Relaxed structures: amorphous Si92Al8 oxynitride with 25% N

A learned potential made each cell by melting and quenching, and DFT then relaxed it at 0 K.

A cell of the glass, with its volume free (Al3N15O46Si32), relaxed in r2SCAN+rVV10:
96
Lattice="10.7898 0 0 0 10.7898 0 0 0 10.7898" pbc="T T T"
Si 4.676 1.406 0.068
Si 7.34 10.464 0.085
N 0.958 0.57 0.247
Si 1.722 5.885 0.173
O 6.114 0.652 0.441
N 10.008 8.902 0.412
Si 4.966 7.243 0.539
O 8.582 3.236 0.595
N 0.034 6.221 0.579
O 2.341 4.526 0.745
O 6.392 6.542 0.786
Si 7.656 7.511 0.843
Al 3.703 3.514 1.042
N 2.123 7.359 1.091
O 7.426 9.157 1.091
N 3.437 1.682 1.279
O 2.995 9.855 1.335
Si 2.213 0.533 1.457
Si 0.713 7.037 1.992
Si 8.956 3.587 2.11
Si 3.035 8.412 2.072
Si 9.43 8.82 2.097
O 10.577 3.724 2.248
N 4.436 7.431 2.199
N 8.475 7.404 2.351
O 8.207 4.901 2.65
O 4.297 4.574 2.676
N 0.134 8.418 2.808
O 9.098 10.235 2.83
N 1.51 0.464 3.073
O 1.133 5.895 3.061
O 8.493 2.514 3.227
Si 4.706 6.18 3.315
Si 0.687 4.397 3.402
Si 7.882 6.237 3.476
O 2.467 8.767 3.602
Si 1.051 9.638 3.616
O 6.259 6.238 3.723
N 2.024 3.36 3.783
Si 3.5 4.151 4.132
Si 1.386 1.753 4.23
Si 9.201 10.202 4.462
O 10.621 1.988 4.604
Si 9.025 2.272 4.746
N 3.619 5.82 4.675
O 10.649 4.625 4.751
O 0.006 10.03 4.84
O 8.277 8.944 4.947
O 4.537 3.246 4.98
N 8.329 0.736 5.064
N 8.525 6.26 5.096
O 5.61 10.307 5.506
O 2.137 1.408 5.617
Si 9.459 4.937 5.769
O 3.936 8.193 5.834
Si 6.933 0.405 5.942
N 8.668 3.44 5.961
Si 8.59 7.73 5.972
Si 3.213 6.739 6.106
O 6.367 1.875 6.404
Si 5.119 3.022 6.475
O 10.089 8 6.49
Si 4.514 9.543 6.455
O 1.625 6.879 6.553
O 3.376 10.523 7.025
Si 2.784 1.251 7.075
O 10.148 5.512 7.146
O 6.028 4.118 7.183
O 3.939 2.35 7.315
Si 0.174 6.931 7.331
O 7.561 7.884 7.259
O 7.524 10.518 7.268
Al 7.502 3.16 7.357
O 3.865 6.14 7.486
O 5.342 9.205 7.885
Si 7.015 9.204 8.015
O 1.775 1.521 8.283
O 7.924 2.557 8.896
Si 3.334 6.692 8.931
O 10.741 7.441 8.863
O 3.08 8.283 8.862
O 10.628 10.642 9.002
O 1.967 5.911 9.347
Si 0.708 1.207 9.419
Al 4.176 9.507 9.431
O 7.269 9.523 9.527
O 10.435 2.435 9.596
O 4.12 0.428 9.662
Si 8.888 2.225 10.142
O 4.286 6.277 10.206
O 8.478 7.061 10.3
Si 10.082 7.373 10.337
Si 10.263 10.451 10.61
O 4.93 3.014 10.651
O 5.02 8.703 10.706
N 8.787 0.589 10.783

A cell of the glass, with its volume free (Al3N17O49Si35), relaxed in r2SCAN+rVV10:
104
Lattice="11.0029 0 0 0 11.0029 0 0 0 11.0029" pbc="T T T"
O 5.27 1.067 0.366
O 0.755 1.33 0.372
O 7.738 1.566 0.401
Al 10.604 9.046 0.441
O 6.29 7.482 0.525
O 7.158 9.944 0.518
Si 6.87 5.927 0.615
N 10.7 7.221 0.575
Si 3.038 9.36 0.645
O 1.335 9.612 0.714
O 1.48 3.867 0.77
N 3.138 0.121 0.853
Si 6.702 0.444 0.982
O 8.444 5.697 0.984
Si 1.445 0.214 1.31
O 6.001 5.067 1.658
Si 9.782 6.31 1.682
O 9.949 9.978 1.77
O 3.5 8.515 1.919
Si 4.36 0.911 1.978
O 3.837 2.478 2.009
Si 0.995 4.195 2.259
O 10.779 5.214 2.325
N 5.948 0.449 2.514
O 0.476 2.825 2.919
N 1.015 0.163 2.952
O 2.378 4.584 3.021
O 9.049 6.974 3.006
O 3.552 0.221 3.241
Si 5.652 5.273 3.24
Si 10.309 10.735 3.158
O 9.557 1.187 3.304
Si 3.415 3.367 3.326
O 4.706 6.567 3.266
Si 4.3 8.115 3.313
O 5.721 8.928 3.328
O 4.782 4.04 3.856
Si 5.966 10.421 3.889
Si 2.256 0.756 4.063
Si 10.517 2.252 4.073
O 2.692 2.331 4.331
N 7.043 5.188 4.255
Si 8.329 6.415 4.357
O 9.96 10.001 4.584
O 7.339 10.816 4.647
O 9.824 3.513 4.724
N 3.419 8.453 4.725
O 4.953 10.674 5.14
O 0.356 1.45 5.234
O 6.554 2.389 5.162
O 7.876 7.752 5.245
Si 6.752 3.984 5.563
N 9.36 5.91 5.626
N 2.316 10.975 5.561
Si 7.242 1.031 5.745
Si 3.617 9.919 5.675
O 8.851 1.066 6.081
Si 9.502 4.316 6.078
Si 9.513 10.559 6.077
O 5.18 7 6.169
Si 3.683 7.639 6.224
Si 1.07 0.615 6.502
O 8.038 3.81 6.539
O 5.658 4.535 6.628
Si 8.632 7.174 6.608
O 2.582 6.587 6.752
N 10.939 10.473 7.079
N 6.455 0.472 7.174
N 3.742 9.096 7.16
Si 5.686 6.007 7.344
N 8.613 9.612 7.271
O 10.412 3.959 7.363
O 10.03 7.638 7.372
O 1.592 1.737 7.528
O 4.198 2.31 7.458
N 7.376 6.514 7.697
O 2.492 4.276 7.878
Si 10.228 9.156 8.014
Si 5.352 1.379 8.075
Si 2.747 2.721 8.135
Si 2.742 5.857 8.226
Si 7.352 10.338 8.174
O 4.444 6.044 8.463
Al 4.475 9.45 8.769
O 4.4 0.275 8.925
Si 9.942 3.943 8.911
N 6.296 9.297 9.075
O 8.168 0.351 9.205
O 6.238 2.178 9.195
Si 8.021 6.27 9.248
O 8.7 2.997 9.312
O 9.487 5.497 9.285
N 1.664 6.431 9.376
N 10.805 8.817 9.573
O 0.175 3.339 9.703
Si 7.739 1.814 9.777
N 2.737 2.388 9.82
Si 0.379 7.192 9.973
O 8.23 7.744 9.994
O 6.884 5.418 10.066
O 3.64 8.972 10.245
Al 3.814 1.079 10.383
Si 6.93 8.643 10.53
Si 1.306 2.735 10.654

A cell of the glass, with its volume free (Al3N15O46Si32), relaxed in r2SCAN+rVV10:
96
Lattice="10.8635 0 0 0 10.8635 0 0 0 10.8635" pbc="T T T"
Al 2.487 7.41 0.29
Si 4.478 2.416 0.47
O 1.374 5.736 0.466
O 6.06 7.497 0.458
O 9.619 1.429 0.59
N 9.953 4.297 0.603
N 9.743 6.94 0.759
O 2.115 10.446 0.757
O 9.155 9.647 1.034
O 4.611 3.781 1.323
O 4.404 1.081 1.386
Si 9.553 2.815 1.379
Si 10.71 5.571 1.41
O 7.953 2.932 1.757
Si 9.181 8.231 1.801
Si 3.038 0.326 1.861
O 2.958 7.682 1.914
Si 6.298 7.28 2.035
O 2.098 1.5 2.427
O 6.1 5.721 2.371
O 7.796 7.744 2.431
Si 5.055 4.514 2.71
O 5.361 8.299 2.836
N 10.515 2.686 2.879
O 10.239 8.371 3.002
Si 3.779 8.496 3.038
O 3.425 10.074 2.963
N 10.766 5.441 3.104
Si 7.418 2.864 3.265
O 3.768 5.122 3.431
O 7.52 1.23 3.575
Si 1.136 2.074 3.562
N 5.851 3.361 3.715
Si 9.999 3.982 3.842
O 8.416 3.902 4.044
O 1.897 3.237 4.383
O 0.751 0.846 4.552
O 3.587 7.973 4.575
Si 10.379 8.467 4.598
Al 3.01 4.477 4.817
Si 0.241 5.833 4.752
Si 6.705 0.84 4.901
N 1.126 8.905 5.004
N 4.993 1.137 5.208
O 1.821 6.14 5.216
O 10.586 4.406 5.328
O 10.143 7.012 5.275
N 9.697 9.854 5.306
Si 5.457 2.829 5.353
Si 2.32 7.827 5.531
Si 0.478 10.458 5.499
N 6.733 10.194 5.681
N 7.043 2.258 6.009
N 4.353 3.946 6.017
Si 8.326 9.884 6.342
Si 5.253 0.05 6.57
O 8.317 8.419 7.043
O 3.761 10.396 6.968
O 1.057 10.771 6.953
O 2.63 7.903 7.114
O 8.633 0.37 7.251
Si 7.464 1.518 7.494
Si 4.643 4.556 7.568
O 4.434 6.168 7.577
Si 2.447 0.142 7.73
N 6.068 0.552 8.035
O 2.518 1.742 7.987
O 6.056 4.128 8.18
Si 3.294 7.03 8.344
Si 8.003 7.878 8.55
O 7.881 2.484 8.723
O 3.583 4.001 8.651
O 2.054 6.076 8.806
N 6.556 8.675 8.948
O 8.032 6.345 8.971
Si 2.561 2.878 9.117
O 2.339 10.264 9.127
O 1.133 3.67 9.359
O 10.498 6.014 9.423
O 9.351 8.469 9.355
Si 6.465 10.381 9.361
Si 6.728 3.386 9.468
Si 1.057 5.229 9.713
N 3.824 7.658 9.83
O 7.883 0.021 10.014
O 10.724 10.666 10.011
Si 10.431 7.59 10.142
Si 5.351 8.358 10.148
O 5.676 2.4 10.245
Al 8.771 5.368 10.277
Si 1.295 9.971 10.313
O 5.263 10.01 10.447
O 7.383 4.385 10.492
N 1.033 8.302 10.454
O 3.039 2.362 10.557
Si 9.305 10.856 10.8

A cell of the glass, with its volume free (Al2N16O47Si34), relaxed in r2SCAN+rVV10:
99
Lattice="11.0624 0 0 0 11.0624 0 0 0 11.0624" pbc="T T T"
Si 5.234 2.339 0.026
O 1.102 1.5 0.116
O 3.738 1.707 0.064
Si 8.604 9.14 0.111
O 7.623 10.385 0.234
Si 3.708 9.479 0.345
Si 0.283 2.812 0.616
O 8.091 4.568 0.665
O 5.663 5.555 0.872
Al 4.163 6.57 1.08
N 1.24 4.203 1.152
O 5.772 2.935 1.43
O 9.47 8.86 1.44
O 10.282 2.163 1.65
Al 6.761 4.366 1.768
N 11.05 6.58 1.789
O 3.911 9.615 1.972
Si 9.791 7.462 2.13
Si 0.625 5.205 2.47
O 4.349 7.064 2.705
O 8.592 7.119 3.123
Si 10.224 2.581 3.182
O 10.652 4.176 3.227
Si 4.017 8.569 3.199
N 7.454 4.625 3.545
O 1.626 5.833 3.694
O 8.785 2.324 3.834
O 2.515 8.441 3.839
O 0.288 1.662 3.91
O 7.413 10.783 3.919
Si 8.087 6.037 4.23
N 5.206 8.992 4.363
Si 1.734 7.231 4.538
Si 7.712 3.273 4.574
O 2.33 3.055 4.841
O 0.18 7.842 4.831
Si 6.234 10.346 4.774
O 6.338 2.545 4.955
O 6.925 6.8 5.042
Si 0.941 2.285 5.231
N 9.425 5.915 5.441
Si 5.896 7.922 5.481
O 10.922 3.392 5.731
O 5.452 0.257 5.82
O 8.377 3.687 6.042
O 3.92 4.985 6.002
Si 10.425 7.117 6.003
Si 3.198 3.548 6.118
Si 5.684 1.798 6.226
N 2.259 7.094 6.193
O 6.801 9.159 6.205
O 1.239 1.109 6.298
Si 9.811 4.406 6.287
O 4.243 2.42 6.518
O 4.947 7.318 6.594
Si 3.672 6.36 6.832
O 1.93 9.748 6.781
O 2.108 3.627 7.307
Si 1.57 8.245 7.327
Si 1.505 0.081 7.529
N 10.976 7.498 7.544
O 8.898 10.051 7.486
O 6.547 1.998 7.57
O 10.479 4.949 7.665
Si 7.5 9.273 7.698
O 7.749 7.739 8.145
O 11.016 2.375 8.236
O 0.224 10.564 8.318
O 3.609 6.205 8.433
Si 1.559 2.651 8.46
N 2.29 1.093 8.712
Si 10.755 6.153 8.795
O 2.215 8.251 8.781
O 6.653 10.081 8.781
Si 9.787 10.491 8.786
Si 6.707 2.59 9.076
N 8.256 3.316 9.147
Si 9.725 2.403 9.234
O 9.28 0.847 9.37
O 6.314 6.043 9.499
Si 7.726 6.866 9.531
N 9.215 5.988 9.652
Si 2.746 6.968 9.698
O 1.951 3.44 9.797
N 5.458 3.558 9.827
N 1.147 6.048 9.764
O 9.629 9.363 9.933
N 6.313 1.337 10.196
Si 5.217 5.126 10.332
Si 6.411 10.741 10.268
Si 8.916 4.409 10.382
Si 2.455 0.932 10.468
N 10.316 3.424 10.474
Si 1.9 4.776 10.7
N 3.499 5.411 10.788
O 7.676 7.846 10.832
O 5.07 10.073 10.787
O 2.517 10.437 10.872
N 3.491 7.858 11.007

A cell of the glass, with its volume free (Al3N15O46Si32), relaxed in r2SCAN+rVV10:
96
Lattice="10.5149 0 0 0 10.5149 0 0 0 10.5149" pbc="T T T"
Al 7.823 1.499 0.029
O 9.683 8.887 0.018
O 8.033 3.185 0.576
O 3.078 4.756 0.616
Si 5.375 8.199 0.662
O 4.167 7.16 0.811
Si 0.451 8.29 0.781
O 4.697 9.655 0.909
O 5.625 4.154 1.061
O 4.677 1.609 1.366
O 1.372 9.413 1.457
N 7.801 0.491 1.627
Si 7.15 3.975 1.667
O 0.754 4.787 1.795
O 10.391 7.203 1.829
N 6.635 8.124 1.84
Si 2.298 4.25 1.975
Si 4.545 0.194 2.167
O 7.522 5.526 2.182
O 2.252 2.676 2.266
O 10.141 1.659 2.387
Al 3.535 6.74 2.352
Si 7.152 9.682 2.45
Si 8.494 1.597 2.721
Si 10.439 5.842 2.66
Si 6.724 6.779 2.915
N 3.061 0.259 3.033
N 7.465 2.946 3.027
O 5.178 6.221 3.004
Si 1.978 9.436 2.975
N 3.037 5.094 3.21
O 5.763 10.286 3.166
N 2.751 7.993 3.386
O 8.278 9.14 3.497
Si 2.542 1.8 3.598
Si 10.473 0.924 3.832
N 0.582 9.836 3.894
Si 4.435 5.152 4.139
N 9.757 5.605 4.062
O 8.892 1.073 4.297
O 3.752 2.447 4.441
O 5.709 4.23 4.485
Si 6.869 3.099 4.597
N 6.918 7.213 4.642
N 1.205 1.798 4.693
Si 8.135 8.448 4.944
O 6.108 1.786 5.21
Al 3.071 7.642 5.154
N 4.216 6.188 5.445
N 9.693 8.015 5.54
Si 0.441 9.184 5.472
Si 9.918 6.272 5.559
Si 4.595 1.901 5.703
O 7.964 3.434 5.718
Si 5.627 7.055 5.833
O 7.46 9.524 5.933
O 1.83 8.54 5.965
O 4.648 8.483 5.996
O 4.083 0.444 6.219
O 0.867 5.824 6.179
O 0.194 0.034 6.391
Si 0.87 1.544 6.378
O 8.83 5.806 6.691
O 10.199 2.547 6.794
O 4.34 2.977 6.878
Si 8.601 2.691 7.003
Si 4.571 9.695 7.076
O 7.85 1.296 7.312
O 6.213 6.875 7.315
Si 7.508 10.24 7.368
N 2.094 1.678 7.667
Si 1.31 5.616 7.72
O 5.938 9.992 7.841
O 2.308 4.379 7.917
Si 3.206 3.048 8.046
O 2.191 6.973 7.997
O 3.258 9.365 8.148
Si 8.907 5.278 8.218
O 8.454 3.719 8.25
O 8.628 9.474 8.262
Si 2.316 0.327 8.665
O 10.483 5.498 8.654
Si 1.909 8.312 8.825
Si 6.317 6.579 8.905
N 0.977 9.794 8.862
O 7.844 6.072 9.163
O 5.182 5.505 9.35
Si 9.755 9.996 9.339
N 4.11 3.046 9.51
O 9.309 0.958 9.735
O 6.018 7.961 9.7
O 3.412 0.661 9.779
O 6.225 1.303 9.809
Si 4.707 1.603 10.236
O 1.506 7.613 10.235
Si 4.527 4.449 10.404

A cell of the glass, with its volume free (Al3N15O46Si32), relaxed in r2SCAN+rVV10:
96
Lattice="10.7022 0 0 0 10.7022 0 0 0 10.7022" pbc="T T T"
Si 9.499 5.61 0.222
Si 6.827 6.534 0.177
Si 1.103 2.372 0.503
Si 5.22 4.26 0.514
Si 2.263 5.218 0.545
N 2.399 1.262 0.663
O 9.685 7.071 0.95
Si 7.547 0.235 0.988
N 3.703 4.613 1.208
O 4.66 8.04 1.234
Si 3.223 8.797 1.295
O 9.812 4.584 1.404
O 9.036 10.407 1.376
O 7.365 1.704 1.651
N 7.089 7.152 1.75
O 6.496 9.891 1.662
O 6.115 3.958 1.843
O 4.732 1.741 2.01
O 0.676 2.682 2.046
O 2.113 7.86 2.001
Si 8.674 7.609 2.104
Si 3.285 1.013 2.209
Si 5.964 8.444 2.162
O 3.501 10.117 2.166
Si 6.155 2.428 2.393
N 1.596 5.28 2.444
Si 0.163 4.147 2.538
Si 3.391 4.878 2.891
Si 9.453 10.059 2.973
O 0.309 10.374 3.193
Si 2.178 7.02 3.416
N 9.039 8.498 3.359
N 3.721 6.323 3.635
O 5.656 8.426 3.704
O 8.519 0.425 3.843
N 2.672 1.347 3.762
O 6.502 2.307 3.947
O 3.849 3.685 3.867
O 9.97 3.946 3.863
Al 1.145 0.547 4.383
Si 7.514 1.281 4.717
Al 5.076 7.098 4.657
Si 3.277 2.511 4.82
N 1.591 7.664 4.764
O 0.103 1.727 5.027
Si 9.862 2.982 5.195
O 6.284 5.931 5.158
O 6.463 0.327 5.545
N 8.353 2.337 5.787
O 4.394 1.964 5.883
O 2.218 3.112 5.881
O 1.721 10.263 5.916
O 4.637 7.956 6.111
Si 1.237 8.476 6.099
O 10.461 3.999 6.327
O 8.715 6.272 6.27
O 10.32 8.565 6.32
Si 7.155 5.763 6.466
Si 5.372 0.92 6.564
Si 1.098 3.384 7.001
O 7.047 4.271 7.108
Si 9.728 7.257 7.064
O 4.305 10.35 7.085
Si 7.677 2.821 7.295
Si 2.56 10.22 7.345
Si 5.103 8.713 7.398
O 0.418 6.555 7.541
O 6.602 6.653 7.725
N 2.103 8.62 7.679
N 6.382 1.599 7.839
O 0.557 2.085 7.79
N 6.677 9.276 7.765
O 1.731 4.436 8.046
O 9.335 0.297 8.31
Al 7.624 0.012 8.433
O 8.943 7.788 8.385
O 8.778 2.806 8.496
Si 7.336 7.886 8.463
O 2.316 0.497 8.589
Si 9.996 1.707 8.737
O 4.385 8.078 8.726
Si 1.011 5.683 8.767
Si 2.809 8.006 9.193
Si 5.855 1.547 9.614
O 10.392 5.365 9.634
O 4.518 0.647 9.764
N 2.173 6.428 9.861
O 6.954 7.883 10.017
Si 2.973 0.246 10.087
N 7.156 0.585 10.091
O 5.478 3.043 10.149
O 10.603 1.837 10.254
N 2.726 9.256 10.414
O 7.979 5.465 10.465
O 5.524 5.676 10.511
O 1.539 3.879 10.651
